Relaxed surfaces of CaIr2 (Fd-3m)

Miller indices refer to the conventional cell with roughly a = 7.5 Å. A slab's termination, or an adsorbate's site, needn't be the most stable one. Unless it was free, the lattice is the bulk crystal's, which may come from another functional.

A (311) slab (16 Ca and 32 Ir atoms), relaxed in RPBE:
48
Lattice="9.345 0 0 3.115 10.3313 0 0 0 24.2223" pbc="T T F"
Ir 5.368 5.41 7.816
Ca 10.38 6.738 8.207
Ca 8.65 1.627 8.257
Ir 9.428 9.858 8.664
Ca 5.292 2.518 8.782
Ir 3.149 4.61 8.798
Ir 7.587 4.736 8.762
Ir 4.019 7.336 8.781
Ir 4.678 9.965 8.849
Ir 2.224 2.081 8.873
Ca 7 7.831 8.893
Ir 10.026 4.077 9.589
Ir 11.663 9.105 9.691
Ca 3.864 0.212 10.752
Ca 5.444 5.423 10.753
Ir 6.924 0.735 10.862
Ir 7.706 3.257 10.887
Ir 8.636 5.916 10.864
Ir 9.433 8.407 10.88
Ir 3.144 3.26 11.047
Ir 4.674 8.464 11.043
Ca 0.744 1.182 11.296
Ca 2.386 6.317 11.291
Ir 5.434 2.572 12.026
Ir 7.026 7.759 12.196
Ca 10.074 4.014 12.931
Ca 11.716 9.149 12.926
Ir 7.786 1.867 13.179
Ir 9.316 7.071 13.175
Ir 3.027 1.924 13.342
Ir 4.754 7.075 13.336
Ir 3.824 4.416 13.358
Ir 5.536 9.596 13.36
Ca 7.016 4.909 13.469
Ca 8.596 10.119 13.47
Ir 0.797 1.226 14.531
Ir 2.434 6.254 14.634
Ca 5.46 2.501 15.329
Ir 10.237 8.25 15.35
Ir 7.782 0.366 15.373
Ir 8.441 2.995 15.441
Ir 9.311 5.721 15.424
Ca 7.168 7.813 15.441
Ir 4.873 5.595 15.46
Ir 3.032 0.474 15.559
Ca 2.08 3.593 16.015
Ca 3.81 8.705 15.966
Ir 7.092 4.922 16.407

A (311) slab with O added as an adsorbate (16 Ca, 32 Ir and 1 O atoms), relaxed in RPBE with the first 25 atoms held:
49
Lattice="9.345 0 0 3.115 10.3313 0 0 0 24.2223" pbc="T T F"
Ir 5.368 5.41 6.566
Ca 8.65 1.627 7.007
Ca 10.38 6.738 6.957
Ir 9.428 9.858 7.414
Ca 5.292 2.518 7.532
Ir 3.149 4.61 7.548
Ir 7.587 4.736 7.512
Ir 4.019 7.336 7.531
Ir 2.224 2.081 7.623
Ca 7 7.831 7.643
Ir 4.678 9.965 7.599
Ir 10.026 4.077 8.339
Ir 11.663 9.105 8.441
Ca 3.864 0.212 9.502
Ca 5.444 5.423 9.503
Ir 6.924 0.735 9.612
Ir 7.706 3.257 9.637
Ir 8.636 5.916 9.614
Ir 9.433 8.407 9.63
Ir 3.144 3.26 9.797
Ir 4.674 8.464 9.793
Ca 0.744 1.182 10.046
Ca 2.386 6.317 10.041
Ir 5.434 2.572 10.776
Ir 7.026 7.759 10.946
Ca 10.085 4.007 11.671
Ca 11.738 9.138 11.709
Ir 7.778 1.878 11.916
Ir 9.301 7.057 11.93
Ir 3.817 4.392 12.122
Ir 4.776 7.092 12.13
Ir 5.519 9.576 12.09
Ir 3.133 1.959 12.199
Ca 7.009 4.919 12.23
Ca 8.591 10.093 12.23
Ir 0.768 1.23 13.277
Ir 2.444 6.255 13.39
Ir 7.799 0.347 14.125
Ca 5.471 2.458 14.134
Ir 10.257 8.226 14.096
Ir 8.45 3.017 14.159
Ir 4.865 5.562 14.205
Ir 9.306 5.674 14.154
Ir 2.853 0.389 14.314
Ca 7.188 7.807 14.429
Ca 2.082 3.586 14.77
Ca 3.861 8.622 14.924
Ir 7.058 4.88 15.192
O 6.024 9.365 15.645

A (311) slab with O added as an adsorbate (16 Ca, 32 Ir and 1 O atoms), relaxed in RPBE with the first 25 atoms held:
49
Lattice="9.345 0 0 3.115 10.3313 0 0 0 24.2223" pbc="T T F"
Ir 5.368 5.41 6.566
Ca 8.65 1.627 7.007
Ca 10.38 6.738 6.957
Ir 9.428 9.858 7.414
Ca 5.292 2.518 7.532
Ir 3.149 4.61 7.548
Ir 7.587 4.736 7.512
Ir 4.019 7.336 7.531
Ir 2.224 2.081 7.623
Ca 7 7.831 7.643
Ir 4.678 9.965 7.599
Ir 10.026 4.077 8.339
Ir 11.663 9.105 8.441
Ca 3.864 0.212 9.502
Ca 5.444 5.423 9.503
Ir 6.924 0.735 9.612
Ir 7.706 3.257 9.637
Ir 8.636 5.916 9.614
Ir 9.433 8.407 9.63
Ir 3.144 3.26 9.797
Ir 4.674 8.464 9.793
Ca 0.744 1.182 10.046
Ca 2.386 6.317 10.041
Ir 5.434 2.572 10.776
Ir 7.026 7.759 10.946
Ca 10.088 4.009 11.678
Ca 11.715 9.147 11.737
Ir 7.794 1.919 11.932
Ir 9.303 7.045 11.934
Ir 3.057 1.893 12.066
Ir 3.837 4.422 12.084
Ir 4.736 7.071 12.069
Ir 5.55 9.62 12.096
Ca 7.003 4.92 12.205
Ca 8.662 10.102 12.257
Ir 0.803 1.2 13.275
Ir 2.438 6.262 13.363
Ca 5.452 2.528 14.045
Ca 7.129 7.795 14.131
Ir 8.412 3.021 14.182
Ir 4.866 5.609 14.202
Ir 9.273 5.714 14.17
Ir 3.022 0.478 14.332
Ir 7.927 0.487 14.288
Ir 10.264 8.088 14.271
Ca 2.077 3.595 14.726
Ca 3.808 8.688 14.834
Ir 7.081 4.924 15.183
O 10.935 9.37 15.591

A (311) slab with CO added as an adsorbate (1 C, 16 Ca, 32 Ir and 1 O atoms), relaxed in RPBE with the first 25 atoms held:
50
Lattice="9.345 0 0 3.115 10.3313 0 0 0 24.2223" pbc="T T F"
Ir 5.368 5.41 6.566
Ca 8.65 1.627 7.007
Ca 10.38 6.738 6.957
Ir 9.428 9.858 7.414
Ca 5.292 2.518 7.532
Ir 3.149 4.61 7.548
Ir 7.587 4.736 7.512
Ir 4.019 7.336 7.531
Ir 2.224 2.081 7.623
Ca 7 7.831 7.643
Ir 4.678 9.965 7.599
Ir 10.026 4.077 8.339
Ir 11.663 9.105 8.441
Ca 3.864 0.212 9.502
Ca 5.444 5.423 9.503
Ir 6.924 0.735 9.612
Ir 7.706 3.257 9.637
Ir 8.636 5.916 9.614
Ir 9.433 8.407 9.63
Ir 3.144 3.26 9.797
Ir 4.674 8.464 9.793
Ca 0.744 1.182 10.046
Ca 2.386 6.317 10.041
Ir 5.434 2.572 10.776
Ir 7.026 7.759 10.946
Ca 10.076 4.027 11.687
Ca 11.695 9.137 11.673
Ir 7.793 1.873 11.927
Ir 9.309 7.076 11.934
Ir 3.013 1.922 12.082
Ir 3.836 4.4 12.123
Ir 4.777 7.076 12.097
Ir 5.445 9.632 12.079
Ca 7.017 4.903 12.23
Ca 8.576 10.129 12.226
Ir 0.768 1.191 13.154
Ir 2.457 6.249 13.428
Ir 7.782 0.371 14.145
Ca 5.432 2.48 14.136
Ir 10.264 8.24 14.094
Ir 8.405 2.969 14.214
Ir 4.88 5.606 14.215
Ir 9.315 5.716 14.172
Ca 7.174 7.859 14.224
Ir 3.079 0.489 14.396
Ca 3.841 8.778 14.741
Ca 2.035 3.484 14.779
Ir 7.093 4.929 15.157
C 3.561 0.311 16.166
O 3.823 0.211 17.318
